Relaxed structures from a DFT study of these cases:
- a C dangling bond (backed by three Si) with B in place of the C near the interface of SiO2 on the polar faces of 4H-SiC
- a C dangling bond (backed by three Si) near the interface of SiO2 on the polar faces of 4H-SiC

They can include metastable forms and reference structures, such as a clean host or a free molecule. Learned potentials proposed many of the starting structures, and made any amorphous part.

A periodic cell (BC90H7O63Si120), relaxed in r2SCAN:
281
Lattice="11.0972 0 0 -0.4268 11.089 0 -0.8096 0.6209 25.9901" pbc="T T T"
C 4.109 4.674 0.486
C 5.001 1.626 0.635
C 3.189 7.622 0.617
C 7.989 1.044 0.729
C 0.971 5.352 0.716
C 6.179 6.88 0.688
C 8.284 9.032 0.693
C 10.842 0.095 0.758
C 9.986 3.075 0.774
C 7.039 3.903 0.774
C 9.19 6.079 0.809
C 0.191 8.306 0.798
C 5.319 9.821 0.778
C 2.343 10.52 0.756
B 1.927 2.387 0.93
Si 3.745 2.931 1.196
Si 2.769 5.855 1.157
Si 6.636 2.178 1.343
Si 5.761 5.155 1.285
Si 7.865 7.333 1.345
Si 4.892 8.091 1.324
Si 1.914 8.801 1.338
Si 7.048 10.329 1.264
Si 1.454 0.574 1.381
Si 0.554 3.65 1.368
Si 8.733 4.335 1.387
Si -0.223 6.612 1.426
Si 9.982 9.499 1.373
Si 4.05 11.047 1.355
Si 9.655 1.375 1.485
C 2.764 5.846 3.116
C 6.613 2.157 3.231
C 3.636 2.903 3.16
C 5.742 5.121 3.188
C 7.887 7.326 3.23
C 4.891 8.077 3.21
C 1.918 8.802 3.229
C 7.048 10.318 3.186
C 4.049 11.041 3.234
C 1.479 0.657 3.275
C 9.616 1.395 3.321
C 0.623 3.62 3.267
C 8.744 4.366 3.261
C -0.212 6.58 3.282
C 10.01 9.523 3.257
Si 3.199 1.18 3.847
Si 5.33 3.395 3.838
Si 2.353 4.131 3.808
Si 4.46 6.346 3.818
Si 1.509 7.072 3.847
Si 6.604 8.578 3.832
Si 6.185 0.435 3.856
Si 0.223 1.899 3.913
Si 8.314 2.64 3.887
Si 10.45 4.856 3.893
Si 7.449 5.603 3.853
Si 9.592 7.809 3.887
Si 3.619 9.31 3.859
Si 0.629 10.017 3.886
Si 8.739 10.757 3.893
C 5.328 3.387 5.74
C 2.356 4.129 5.726
C 7.454 5.602 5.745
C 4.466 6.348 5.724
C 1.506 7.076 5.745
C 6.603 8.571 5.733
C 6.183 0.423 5.75
C 3.198 1.177 5.754
C 0.214 1.902 5.79
C 8.311 2.637 5.768
C 10.453 4.857 5.771
C 9.596 7.812 5.77
C 3.62 9.308 5.756
C 0.633 10.029 5.778
C 8.737 10.761 5.776
Si 1.495 0.672 6.4
Si 9.593 1.401 6.386
Si 6.6 2.143 6.376
Si 3.626 2.898 6.382
Si 0.653 3.634 6.378
Si 8.739 4.367 6.374
Si 5.742 5.117 6.36
Si 2.775 5.847 6.379
Si -0.204 6.584 6.374
Si 7.876 7.333 6.364
Si 4.897 8.072 6.369
Si 1.921 8.8 6.39
Si 10.021 9.536 6.401
Si 7.028 10.284 6.394
Si 4.05 11.031 6.388
C 5.739 5.118 8.245
C 7.874 7.339 8.241
C 1.492 0.676 8.292
C 9.59 1.398 8.259
C 6.594 2.134 8.26
C 3.626 2.892 8.284
C 0.657 3.635 8.258
C 8.743 4.364 8.252
C 2.772 5.847 8.28
C -0.2 6.589 8.25
C 4.899 8.07 8.266
C 1.92 8.802 8.281
C 10.023 9.542 8.285
C 7.027 10.287 8.287
C 4.048 11.027 8.286
Si 7.005 3.865 8.842
Si 9.175 6.121 8.833
Si 7.887 0.925 8.919
Si 4.895 1.659 8.94
Si 1.923 2.408 8.926
Si 10.052 3.114 8.854
Si 4.046 4.615 8.92
Si 1.066 5.353 8.914
Si 6.176 6.838 8.893
Si 3.202 7.572 8.919
Si 0.211 8.308 8.906
Si 8.309 9.053 8.908
Si 5.321 9.791 8.924
Si 2.345 10.529 8.918
Si -0.651 11.273 8.912
C 10.063 3.103 10.717
C 6.997 3.856 10.694
C 9.174 6.127 10.682
C 7.89 0.929 10.831
C 1.92 2.416 10.834
C 4.05 4.616 10.829
C 1.064 5.35 10.825
C 6.178 6.836 10.791
C 3.205 7.574 10.827
C 0.206 8.303 10.797
C 8.308 9.052 10.804
C 5.322 9.79 10.83
C 2.339 10.531 10.807
C -0.655 11.281 10.805
C 4.893 1.657 10.871
Si 8.744 4.362 11.113
Si 1.485 0.682 11.417
Si 5.783 5.099 11.399
Si -0.245 6.568 11.407
Si 7.894 7.306 11.399
Si 1.909 8.806 11.427
Si 10.026 9.55 11.406
Si 7.032 10.286 11.449
Si 9.599 1.433 11.46
Si 6.618 2.171 11.458
Si 3.613 2.908 11.506
Si 0.616 3.628 11.464
Si 2.776 5.85 11.463
Si 4.914 8.067 11.472
Si 4.034 11.005 11.485
C 8.75 4.345 12.838
C 1.489 0.684 13.275
C 5.827 5.087 13.281
C -0.274 6.541 13.31
C 7.912 7.278 13.297
C 1.89 8.803 13.302
C 10.028 9.565 13.277
C 7.032 10.286 13.339
C 9.596 1.459 13.441
C 6.631 2.183 13.393
C 0.577 3.632 13.419
C 2.794 5.865 13.37
C 4.931 8.061 13.416
C 4.031 10.986 13.408
C 3.594 2.927 13.47
Si 7.648 5.445 13.812
Si 8.367 2.886 13.895
Si 10.207 4.8 13.865
Si 4.565 6.304 13.936
Si 1.432 7.08 13.909
Si 9.608 7.822 13.862
Si 0.63 10.052 13.898
Si 8.741 10.785 13.943
Si 6.18 0.434 13.974
Si 3.176 1.153 13.972
Si 0.238 1.88 14.004
Si 5.359 3.418 13.973
Si 6.673 8.534 13.977
Si 3.567 9.222 14.042
Si 2.259 4.201 14.053
C 8.73 4.414 15.163
H 1.272 7.154 15.356
O 9.55 7.956 15.494
O 0.684 10.22 15.545
O 6.064 0.441 15.591
O 2.972 1.034 15.605
O 5.52 3.627 15.607
O 4.8 6.167 15.567
O 7 8.573 15.612
O 8.745 10.53 15.577
O 0.443 1.667 15.667
O 2.005 4.483 15.671
O 3.336 8.947 15.66
Si 8.498 9.019 16.146
Si 1.546 0.553 16.234
H 8.71 4.455 16.249
Si 5.195 4.916 16.534
H 10.409 1.754 17.101
Si 2.408 5.134 17.11
O 2.451 6.751 17.107
Si 3.091 8.246 17.119
Si 6.23 0.751 17.153
O 7.454 1.792 17.32
O 3.889 4.57 17.424
O 6.287 5.282 17.663
O 8.768 8.969 17.714
O 4.893 1.453 17.759
O 4.558 8.174 17.781
O 1.24 11.511 17.835
O 6.095 10.408 17.868
O 10.021 1.53 17.959
O 2.107 9.11 18.074
O 1.508 4.58 18.336
Si 8.613 2.161 18.387
O 8.737 3.783 18.516
Si 5.59 9.066 18.633
O 8.965 6.488 18.703
Si 8.403 7.993 18.946
Si 1.49 10.329 18.945
O 6.791 8.067 19.049
Si 4.566 2.215 19.157
O 3.004 2.603 19.292
Si 5.895 5.039 19.26
O 5.502 3.483 19.422
Si 8.716 5.082 19.486
O 0.071 10.02 19.644
Si 1.892 3.705 19.662
H 4.844 5.934 19.734
O 8.163 1.467 19.78
O 4.852 9.55 19.971
O 7.242 5.234 20.14
O 0.538 2.998 20.207
O 2.511 10.67 20.179
O 4.977 1.161 20.305
O 9.057 8.593 20.283
O 9.814 4.873 20.646
Si 4.067 10.759 20.674
Si -0.996 9.702 20.816
O 2.444 4.66 20.881
Si 8.676 1.176 21.28
Si -0.506 3.609 21.302
O 9.263 10.997 21.305
O 9.531 2.482 21.738
O 1.065 6.712 21.756
O -0.214 9.044 22.074
O 7.358 0.935 22.211
Si 1.664 5.26 22.178
O 4.542 10.644 22.22
O 0.421 4.233 22.501
Si 0.208 7.654 22.756
Si 5.628 11.522 23.061
O 9.974 6.817 23.2
O 2.555 5.524 23.504
O 5.197 1.566 23.796
O 1.157 7.934 24.046
O 8.843 4.473 24.084
O 4.139 3.715 24.228
O 9.787 2.05 24.334
O 5.113 6.009 24.287
O 3.952 8.195 24.262
O 6.694 8.267 24.263
O 2.407 10.137 24.321
O 8.716 10.393 24.32
O 6.168 10.674 24.315
O 0.012 11.243 24.337
O 2.609 1.622 24.419
Si 9.595 5.892 24.463
Si 3.713 5.198 24.594
Si 4.093 2.216 24.75
Si 5.342 7.53 24.808
Si 2.459 8.579 24.759
Si 7.327 9.687 24.831
Si 1.51 11.326 24.912
Si 9.643 11.635 24.886
Si 8.799 3.139 25.038
O 7.447 2.153 25.313
O -0.091 5.674 25.282
O 8.55 6.771 25.349
H 6.268 4.511 25.67
H -0.638 8.876 25.693
H 4.477 10.454 25.675

A periodic cell (BC90H7O63Si120, charge +1, net moment 1 μB), relaxed in r2SCAN:
281
Lattice="11.0972 0 0 -0.4268 11.089 0 -0.8096 0.6209 25.9901" pbc="T T T"
C 4.112 4.679 0.481
C 4.997 1.629 0.631
C 3.19 7.629 0.61
C 7.985 1.042 0.717
C 0.974 5.334 0.695
C 6.182 6.881 0.682
C 8.284 9.03 0.688
C 2.341 10.531 0.749
C 10.839 0.088 0.751
C 9.988 3.065 0.767
C 7.039 3.9 0.767
C 9.195 6.073 0.795
C 0.196 8.299 0.792
C 5.317 9.824 0.771
B 1.937 2.386 0.93
Si 3.754 2.946 1.199
Si 2.775 5.864 1.155
Si 6.632 2.18 1.342
Si 5.764 5.16 1.282
Si 7.862 7.338 1.343
Si 4.893 8.095 1.321
Si 1.914 8.806 1.337
Si 7.044 10.328 1.259
Si 1.438 0.567 1.386
Si 0.535 3.647 1.381
Si 8.73 4.334 1.384
Si -0.227 6.612 1.432
Si 9.976 9.493 1.371
Si 4.048 11.052 1.354
Si 9.648 1.369 1.484
C 2.763 5.847 3.11
C 6.613 2.156 3.227
C 3.636 2.904 3.158
C 5.743 5.12 3.184
C 7.889 7.323 3.225
C 4.892 8.077 3.206
C 1.918 8.804 3.225
C 7.048 10.317 3.181
C 4.049 11.041 3.231
C 1.478 0.659 3.272
C 9.615 1.392 3.319
C 0.625 3.617 3.263
C 8.745 4.363 3.255
C -0.21 6.576 3.279
C 10.011 9.521 3.252
Si 3.2 1.18 3.848
Si 5.332 3.396 3.839
Si 2.356 4.134 3.811
Si 4.461 6.348 3.818
Si 1.511 7.075 3.849
Si 6.602 8.578 3.832
Si 6.184 0.434 3.856
Si 0.218 1.896 3.918
Si 8.312 2.637 3.888
Si 10.445 4.857 3.897
Si 7.447 5.603 3.854
Si 9.589 7.81 3.891
Si 3.62 9.311 3.86
Si 0.627 10.015 3.888
Si 8.736 10.755 3.895
C 6.183 0.421 5.748
C 5.328 3.386 5.737
C 2.356 4.129 5.724
C 7.454 5.601 5.743
C 4.466 6.347 5.721
C 1.506 7.076 5.742
C 6.603 8.57 5.73
C 3.197 1.177 5.751
C 0.213 1.901 5.79
C 8.311 2.636 5.766
C 10.454 4.855 5.769
C 9.597 7.81 5.768
C 3.62 9.308 5.753
C 0.633 10.029 5.776
C 8.737 10.759 5.774
Si 1.496 0.672 6.404
Si 9.592 1.399 6.389
Si 6.599 2.14 6.379
Si 3.626 2.896 6.384
Si 0.654 3.632 6.383
Si 8.738 4.365 6.377
Si 5.742 5.116 6.362
Si 2.776 5.846 6.382
Si -0.202 6.584 6.377
Si 7.876 7.332 6.367
Si 4.897 8.071 6.371
Si 1.923 8.8 6.393
Si 10.022 9.535 6.404
Si 7.028 10.282 6.396
Si 4.05 11.03 6.39
C 8.743 4.364 8.25
C 5.739 5.118 8.243
C -0.2 6.588 8.249
C 7.875 7.338 8.239
C 1.492 0.676 8.291
C 9.59 1.397 8.259
C 6.594 2.133 8.259
C 3.626 2.892 8.282
C 0.657 3.634 8.259
C 2.772 5.847 8.278
C 4.899 8.07 8.265
C 1.92 8.802 8.28
C 10.023 9.541 8.284
C 7.027 10.286 8.286
C 4.047 11.027 8.285
Si 7.005 3.863 8.844
Si 9.175 6.12 8.835
Si 7.887 0.923 8.923
Si 4.896 1.657 8.944
Si 1.924 2.406 8.93
Si 10.053 3.112 8.859
Si 4.047 4.613 8.923
Si 1.067 5.352 8.918
Si 6.177 6.837 8.896
Si 3.203 7.57 8.923
Si 0.212 8.307 8.909
Si 8.309 9.052 8.912
Si 5.322 9.789 8.927
Si 2.346 10.528 8.921
Si -0.65 11.272 8.916
C 10.064 3.101 10.719
C 6.997 3.854 10.693
C 9.174 6.126 10.682
C 7.89 0.929 10.831
C 1.92 2.416 10.834
C 4.05 4.616 10.828
C 1.064 5.349 10.826
C 6.178 6.836 10.791
C 3.205 7.574 10.826
C 0.206 8.302 10.797
C 8.308 9.051 10.804
C 5.322 9.79 10.83
C 2.339 10.53 10.807
C -0.656 11.281 10.805
C 4.892 1.657 10.871
Si 8.742 4.363 11.116
Si 1.484 0.682 11.421
Si 5.782 5.1 11.403
Si -0.246 6.568 11.412
Si 7.893 7.306 11.403
Si 1.908 8.806 11.431
Si 10.025 9.55 11.411
Si 9.598 1.433 11.467
Si 6.617 2.17 11.463
Si 3.613 2.908 11.511
Si 0.616 3.629 11.47
Si 2.776 5.851 11.468
Si 4.913 8.067 11.477
Si 7.031 10.286 11.454
Si 4.033 11.005 11.49
C 8.753 4.343 12.839
C 1.49 0.683 13.276
C 5.828 5.085 13.281
C -0.273 6.54 13.312
C 7.913 7.276 13.298
C 1.89 8.802 13.303
C 10.029 9.564 13.278
C 7.033 10.285 13.34
C 9.597 1.458 13.441
C 6.632 2.181 13.393
C 0.578 3.631 13.42
C 2.796 5.864 13.372
C 4.932 8.06 13.417
C 4.032 10.985 13.408
C 3.595 2.926 13.47
Si 7.648 5.444 13.817
Si 8.367 2.885 13.9
Si 10.207 4.799 13.87
Si 4.566 6.304 13.941
Si 1.433 7.079 13.913
Si 9.608 7.822 13.867
Si 0.63 10.052 13.902
Si 8.741 10.784 13.947
Si 6.18 0.433 13.979
Si 3.176 1.153 13.976
Si 0.239 1.88 14.009
Si 5.359 3.418 13.978
Si 6.674 8.533 13.982
Si 3.567 9.221 14.047
Si 2.259 4.201 14.059
C 8.73 4.414 15.165
H 1.271 7.154 15.36
O 9.55 7.957 15.497
O 0.685 10.22 15.547
O 6.062 0.439 15.593
O 2.973 1.034 15.606
O 5.522 3.627 15.608
O 4.804 6.166 15.568
O 7.002 8.573 15.613
O 8.746 10.53 15.578
O 0.445 1.667 15.668
O 2.002 4.484 15.674
O 3.334 8.944 15.66
Si 1.547 0.553 16.238
Si 8.499 9.019 16.152
H 8.709 4.455 16.251
Si 5.196 4.915 16.54
H 10.417 1.757 17.115
Si 2.407 5.133 17.115
O 2.45 6.749 17.106
Si 3.091 8.244 17.123
Si 6.234 0.751 17.157
O 7.461 1.789 17.315
O 3.888 4.568 17.424
O 6.287 5.281 17.668
O 8.77 8.972 17.718
O 4.898 1.455 17.763
O 4.56 8.173 17.78
O 1.242 11.512 17.837
O 6.098 10.406 17.869
O 10.025 1.532 17.971
O 2.108 9.11 18.075
O 1.507 4.577 18.34
Si 8.614 2.164 18.386
O 8.737 3.787 18.51
Si 5.592 9.064 18.633
O 8.968 6.491 18.703
Si 8.403 7.994 18.949
Si 1.49 10.328 18.947
O 6.791 8.065 19.05
Si 4.57 2.216 19.162
O 3.006 2.601 19.295
Si 5.897 5.04 19.266
O 5.504 3.484 19.429
Si 8.717 5.085 19.483
O 0.069 10.021 19.641
Si 1.893 3.701 19.663
H 4.846 5.936 19.738
O 8.158 1.476 19.782
O 4.852 9.549 19.971
O 7.245 5.236 20.143
O 0.541 2.994 20.215
O 2.509 10.668 20.182
O 4.977 1.16 20.31
O 9.054 8.595 20.288
O 9.817 4.875 20.643
Si 4.066 10.757 20.67
Si -1 9.709 20.81
O 2.443 4.658 20.885
Si 8.675 1.182 21.276
Si -0.507 3.61 21.3
O 9.262 11.004 21.305
O 9.527 2.488 21.745
O 1.068 6.718 21.755
O -0.216 9.055 22.074
O 7.361 0.938 22.217
Si 1.659 5.262 22.173
O 4.54 10.64 22.22
O 0.413 4.242 22.505
Si 0.208 7.664 22.745
Si 5.627 11.519 23.053
O 9.974 6.824 23.192
O 2.547 5.526 23.508
O 5.196 1.558 23.802
O 1.152 7.944 24.043
O 8.839 4.475 24.085
O 4.147 3.718 24.228
O 9.786 2.047 24.333
O 5.116 6.01 24.283
O 3.953 8.196 24.258
O 6.699 8.263 24.259
O 2.416 10.146 24.322
O 8.719 10.385 24.317
O 6.166 10.673 24.314
O 0.012 11.239 24.331
O 2.601 1.635 24.418
Si 9.588 5.896 24.444
Si 3.715 5.201 24.58
Si 4.09 2.219 24.74
Si 2.459 8.584 24.746
Si 5.343 7.531 24.797
Si 7.326 9.686 24.82
Si 1.51 11.332 24.899
Si 9.643 11.628 24.873
Si 8.797 3.135 25.025
O 7.445 2.151 25.31
O -0.096 5.704 25.279
O 8.551 6.774 25.346
H 6.267 4.507 25.663
H -0.633 8.866 25.687
H 4.475 10.457 25.669

A periodic cell (BC90H7O63Si120, charge +3, net moment 1 μB), relaxed in r2SCAN:
281
Lattice="11.0972 0 0 -0.4268 11.089 0 -0.8096 0.6209 25.9901" pbc="T T T"
C 4.116 4.685 0.474
C 4.993 1.63 0.625
C 3.193 7.636 0.601
C 10.837 0.083 0.742
C 7.983 1.041 0.701
C 0.979 5.309 0.664
C 6.186 6.882 0.673
C 8.286 9.029 0.68
C 2.339 10.543 0.739
C 9.987 3.055 0.757
C 7.038 3.899 0.758
C 9.202 6.064 0.776
C 0.203 8.29 0.783
C 5.314 9.826 0.763
B 1.949 2.389 0.926
Si 2.782 5.874 1.148
Si 3.763 2.959 1.196
Si 7.04 10.329 1.247
Si 6.626 2.181 1.336
Si 5.766 5.167 1.276
Si 7.859 7.346 1.339
Si 4.893 8.1 1.313
Si 1.916 8.813 1.332
Si 4.046 11.057 1.348
Si 1.423 0.564 1.386
Si 0.513 3.64 1.389
Si 8.725 4.331 1.378
Si -0.233 6.618 1.438
Si 9.972 9.489 1.366
Si 9.641 1.363 1.48
C 2.761 5.849 3.103
C 6.613 2.155 3.221
C 3.635 2.906 3.154
C 8.745 4.362 3.249
C 5.743 5.121 3.179
C 7.891 7.322 3.22
C 4.892 8.078 3.199
C 1.918 8.807 3.22
C 10.011 9.52 3.248
C 7.048 10.316 3.173
C 4.048 11.042 3.227
C 1.476 0.663 3.268
C 9.613 1.391 3.315
C 0.625 3.616 3.258
C -0.21 6.573 3.276
Si 3.2 1.182 3.844
Si 5.332 3.398 3.834
Si 2.357 4.137 3.807
Si 4.462 6.35 3.811
Si 1.514 7.079 3.845
Si 6.6 8.58 3.825
Si 6.183 0.434 3.85
Si 0.213 1.894 3.918
Si 8.309 2.637 3.884
Si 10.44 4.858 3.896
Si 7.445 5.603 3.85
Si 9.586 7.814 3.889
Si 3.62 9.313 3.855
Si 0.626 10.015 3.885
Si 8.733 10.754 3.89
C 6.183 0.421 5.744
C 3.197 1.177 5.748
C 5.327 3.386 5.733
C 2.354 4.13 5.722
C 7.454 5.601 5.739
C 4.465 6.347 5.716
C 1.506 7.077 5.738
C 6.603 8.569 5.725
C 3.621 9.308 5.749
C 0.212 1.902 5.789
C 8.31 2.636 5.763
C 10.453 4.855 5.767
C 9.597 7.811 5.766
C 0.633 10.03 5.773
C 8.737 10.759 5.772
Si 1.497 0.672 6.4
Si 9.591 1.4 6.387
Si 6.599 2.139 6.374
Si 3.626 2.895 6.38
Si 0.653 3.633 6.381
Si 8.737 4.364 6.373
Si 5.741 5.115 6.357
Si 2.776 5.846 6.378
Si -0.201 6.584 6.373
Si 7.876 7.332 6.362
Si 4.898 8.071 6.365
Si 1.924 8.8 6.388
Si 10.024 9.536 6.401
Si 7.028 10.281 6.392
Si 4.051 11.03 6.385
C 8.742 4.364 8.249
C 5.738 5.118 8.24
C -0.199 6.588 8.247
C 7.874 7.339 8.236
C 1.492 0.677 8.29
C 9.589 1.398 8.261
C 6.593 2.132 8.258
C 3.625 2.892 8.281
C 0.656 3.635 8.262
C 2.772 5.848 8.276
C 4.899 8.07 8.261
C 1.92 8.802 8.277
C 10.023 9.542 8.283
C 7.026 10.286 8.284
C 4.047 11.027 8.282
Si 7.004 3.861 8.841
Si 9.177 6.121 8.832
Si 7.888 0.92 8.923
Si 4.896 1.655 8.944
Si 1.926 2.404 8.931
Si 10.052 3.113 8.86
Si 4.048 4.612 8.922
Si 1.069 5.352 8.919
Si 6.178 6.836 8.892
Si 3.205 7.57 8.921
Si 0.214 8.306 8.908
Si 8.311 9.051 8.91
Si 5.323 9.787 8.925
Si 2.348 10.526 8.92
Si -0.647 11.271 8.916
C 10.065 3.1 10.728
C 6.993 3.855 10.691
C 9.173 6.129 10.68
C 7.89 0.929 10.832
C 1.92 2.418 10.835
C 4.049 4.617 10.828
C 1.065 5.35 10.827
C 6.177 6.837 10.787
C 3.205 7.575 10.826
C 0.205 8.303 10.796
C 8.307 9.053 10.802
C 5.321 9.791 10.828
C 2.339 10.531 10.806
C -0.657 11.284 10.805
C 4.891 1.658 10.871
Si 8.728 4.376 11.116
Si 1.481 0.687 11.428
Si 5.776 5.106 11.405
Si -0.25 6.572 11.418
Si 7.887 7.313 11.406
Si 1.904 8.81 11.438
Si 10.02 9.554 11.417
Si 9.593 1.434 11.481
Si 6.613 2.174 11.471
Si 3.61 2.913 11.521
Si 0.614 3.635 11.483
Si 2.773 5.855 11.476
Si 4.909 8.072 11.483
Si 7.027 10.29 11.46
Si 4.03 11.008 11.497
C 8.77 4.325 12.84
C 1.493 0.681 13.277
C 5.838 5.079 13.278
C -0.27 6.536 13.314
C 7.919 7.268 13.295
C 1.892 8.799 13.305
C 10.032 9.561 13.28
C 7.036 10.281 13.341
C 9.601 1.452 13.447
C 6.635 2.178 13.397
C 0.584 3.629 13.422
C 2.801 5.863 13.375
C 4.937 8.057 13.416
C 4.034 10.981 13.41
C 3.6 2.926 13.474
Si 7.647 5.445 13.828
Si 8.364 2.883 13.916
Si 10.209 4.801 13.884
Si 1.432 7.081 13.929
Si 9.608 7.823 13.88
Si 0.629 10.054 13.916
Si 6.178 0.432 13.996
Si 3.177 1.154 13.99
Si 0.241 1.881 14.028
Si 5.361 3.419 13.995
Si 4.568 6.305 13.954
Si 6.673 8.534 13.994
Si 8.739 10.781 13.964
Si 2.257 4.205 14.079
Si 3.566 9.221 14.064
C 8.722 4.421 15.166
H 1.266 7.155 15.373
O 9.549 7.954 15.503
O 6.06 0.436 15.601
O 2.975 1.031 15.612
O 5.533 3.633 15.614
O 4.817 6.163 15.57
O 7.005 8.566 15.615
O 0.683 10.226 15.553
O 8.746 10.524 15.586
O 0.455 1.673 15.673
O 1.99 4.49 15.68
O 3.331 8.936 15.664
Si 8.5 9.015 16.172
Si 1.55 0.554 16.258
H 8.695 4.468 16.252
Si 5.199 4.916 16.558
Si 2.401 5.133 17.131
O 2.449 6.749 17.104
Si 3.091 8.243 17.14
Si 6.24 0.744 17.173
H 10.44 1.793 17.159
O 7.468 1.784 17.307
O 3.883 4.562 17.418
O 6.288 5.285 17.679
O 8.771 8.969 17.731
O 1.671 0.428 17.85
O 4.902 1.444 17.773
O 4.564 8.17 17.78
O 6.108 10.394 17.867
O 10.023 1.519 17.985
O 2.105 9.116 18.076
O 1.503 4.571 18.349
Si 8.613 2.163 18.39
O 8.743 3.786 18.498
Si 5.595 9.057 18.642
O 8.97 6.487 18.7
Si 8.404 7.985 18.963
Si 1.487 10.328 18.96
O 6.792 8.056 19.056
Si 4.573 2.21 19.172
O 3.01 2.598 19.294
Si 5.904 5.036 19.283
O 5.509 3.479 19.426
Si 8.725 5.08 19.48
O 0.06 10.022 19.638
Si 1.895 3.691 19.672
O 8.144 1.48 19.783
H 4.851 5.93 19.755
O 4.849 9.548 19.971
O 7.257 5.226 20.15
O 0.547 2.981 20.225
O 2.504 10.663 20.194
O 4.976 1.157 20.324
O 9.054 8.588 20.3
O 9.828 4.869 20.636
Si 4.062 10.752 20.676
Si 10.092 9.713 20.81
O 2.445 4.653 20.89
Si 8.669 1.184 21.275
Si -0.506 3.604 21.3
O 9.253 11.005 21.306
O 9.522 2.489 21.748
O 1.071 6.721 21.751
O -0.212 9.068 22.074
O 7.359 0.938 22.224
Si 1.654 5.262 22.168
O 4.537 10.629 22.227
O 0.407 4.246 22.51
Si 0.212 7.674 22.73
Si 5.625 11.513 23.047
O 9.973 6.833 23.18
O 2.538 5.528 23.512
O 5.195 1.549 23.808
O 1.15 7.953 24.038
O 8.834 4.476 24.083
O 4.157 3.722 24.226
O 9.784 2.042 24.329
O 5.121 6.01 24.278
O 3.957 8.2 24.252
O 6.71 8.255 24.254
O 2.427 10.156 24.321
O 8.724 10.375 24.311
O 6.165 10.67 24.317
O 0.013 11.234 24.323
O 2.592 1.65 24.415
Si 9.578 5.901 24.415
Si 3.718 5.204 24.561
Si 4.088 2.221 24.725
Si 2.461 8.59 24.726
Si 5.346 7.533 24.78
Si 7.327 9.683 24.805
Si 1.512 11.34 24.881
Si 9.644 11.62 24.854
Si 8.792 3.129 25.009
O 7.44 2.147 25.306
O -0.104 5.743 25.274
O 8.555 6.777 25.343
H 6.265 4.506 25.653
H -0.628 8.855 25.678
H 4.473 10.46 25.66
